Relaxed structures: SrSnF6

One point defect at a time was put into SrSnF6: F vacancy; Sr vacancy; Sn-on-Sr antisite. The perfect cell has 32 atoms. Its lattice was held, and the atoms relaxed.

SrSnF6 (R-3), relaxed in r2SCAN:
{"group": "R-3", "cell": {"a": 6.15, "c": 15.17}, "sites": [["F", "18f", 0.0339, 0.551, 0.2417], ["Sn", "3b", 0, 0, 0.5], ["Sr", "3a", 0, 0, 0]]}

A neutral F vacancy in SrSnF6 (R-3), 32-atom cell, spin-polarized, relaxed in r2SCAN:
31
Lattice="0 7.1017 5.0566 -6.1503 3.5509 -5.0566 -6.1503 -3.5509 5.0566" pbc="T T T"
Sn -9.213 1.81 -2.499
F -8.983 3.406 -1.384
F -4.482 1.137 -1.297
F -4.932 6.155 -1.319
Sr -12.297 0.054 0.036
Sr -3.094 5.349 0.032
F -4.585 3.994 1.31
F -7.398 4.573 1.308
F -7.806 9.554 1.342
F -0.218 2.005 1.425
F -3.287 7.319 1.428
F -10.57 -0.796 1.479
F -4.433 -0.812 1.46
F -10.785 4.187 1.462
Sn -6.186 3.338 2.382
Sn -9.213 -1.735 2.547
Sn -0.009 3.604 2.565
F -5.85 4.95 3.537
F -7.739 2.961 3.644
F -7.841 7.975 3.648
F -1.706 7.975 3.615
F -8.984 -0.137 3.66
F -4.932 2.378 3.666
F -1.536 3.022 3.667
F -12.096 5.202 3.705
F -4.471 -2.386 3.77
Sr -6.104 6.832 4.863
Sr -3.091 1.814 5.071
F -7.793 6.037 6.386
F -7.392 1.051 6.453
F -3.291 3.758 6.501

A neutral F vacancy in SrSnF6 (R-3), 32-atom cell, spin-polarized, relaxed in PBEsol:
31
Lattice="0 7.1101 5.0477 -6.1575 3.555 -5.0477 -6.1575 -3.555 5.0477" pbc="T T T"
Sn -9.224 1.808 -2.495
F -9.034 3.405 -1.363
F -4.48 1.106 -1.289
F -4.904 6.196 -1.312
Sr -12.311 0.05 0.035
Sr -3.094 5.355 0.028
F -4.596 4.042 1.291
F -7.441 4.552 1.294
F -7.825 9.607 1.342
F -0.167 1.993 1.414
F -3.245 7.312 1.423
F -10.607 -0.838 1.46
F -4.463 -0.835 1.456
F -10.812 4.237 1.453
Sn -6.184 3.366 2.391
Sn -9.223 -1.74 2.541
Sn -0.008 3.605 2.559
F -7.737 2.921 3.647
F -5.887 4.989 3.553
F -7.827 8.006 3.649
F -1.685 8.018 3.622
F -9.038 -0.126 3.652
F -4.898 2.401 3.657
F -1.522 2.976 3.664
F -12.158 5.215 3.704
F -4.467 -2.441 3.759
Sr -6.115 6.853 4.864
Sr -3.094 1.811 5.06
F -7.431 1.014 6.434
F -7.809 6.079 6.371
F -3.25 3.758 6.469

A neutral Sr vacancy in SrSnF6 (R-3), 32-atom cell, spin-polarized, relaxed in r2SCAN:
{"group": "R-3", "cell": {"a": 12.301, "c": 15.17}, "sites": [["F", "18f", 0.011, 0.2701, 0.7639], ["F", "18f", 0.0234, 0.776, 0.7517], ["F", "18f", 0.0564, 0.9069, 0.4249], ["F", "18f", 0.0851, 0.1819, 0.9071], ["Sn", "3b", 0, 0, 0.5], ["Sn", "9d", 0, 0.5, 0.5], ["Sr", "9e", 0, 0.5, 0]]}

A neutral Sr vacancy in SrSnF6 (R-3), 32-atom cell, spin-polarized, relaxed in PBEsol:
{"group": "R-3", "cell": {"a": 12.315, "c": 15.143}, "sites": [["F", "18f", 0.0113, 0.2669, 0.7619], ["F", "18f", 0.0195, 0.7707, 0.7536], ["F", "18f", 0.0617, 0.9111, 0.4245], ["F", "18f", 0.0863, 0.183, 0.908], ["Sn", "3b", 0, 0, 0.5], ["Sn", "9d", 0, 0.5, 0.5], ["Sr", "9e", 0, 0.5, 0]]}

A neutral Sn-on-Sr antisite in SrSnF6 (R-3), 32-atom cell, relaxed in r2SCAN:
{"group": "R-3", "cell": {"a": 12.301, "c": 15.17}, "sites": [["F", "18f", 0.0152, 0.2742, 0.7602], ["F", "18f", 0.0186, 0.7759, 0.7568], ["F", "18f", 0.0568, 0.9072, 0.425], ["F", "18f", 0.077, 0.1823, 0.9091], ["Sn", "3a", 0, 0, 0], ["Sn", "3b", 0, 0, 0.5], ["Sn", "9d", 0, 0.5, 0.5], ["Sr", "9e", 0, 0.5, 0]]}

A neutral Sn-on-Sr antisite in SrSnF6 (R-3), 32-atom cell, relaxed in PBEsol:
{"group": "R-3", "cell": {"a": 12.315, "c": 15.143}, "sites": [["F", "18f", 0.0145, 0.2724, 0.7596], ["F", "18f", 0.0177, 0.7739, 0.7565], ["F", "18f", 0.0586, 0.9083, 0.4246], ["F", "18f", 0.0778, 0.1814, 0.9095], ["Sn", "3a", 0, 0, 0], ["Sn", "3b", 0, 0, 0.5], ["Sn", "9d", 0, 0.5, 0.5], ["Sr", "9e", 0, 0.5, 0]]}
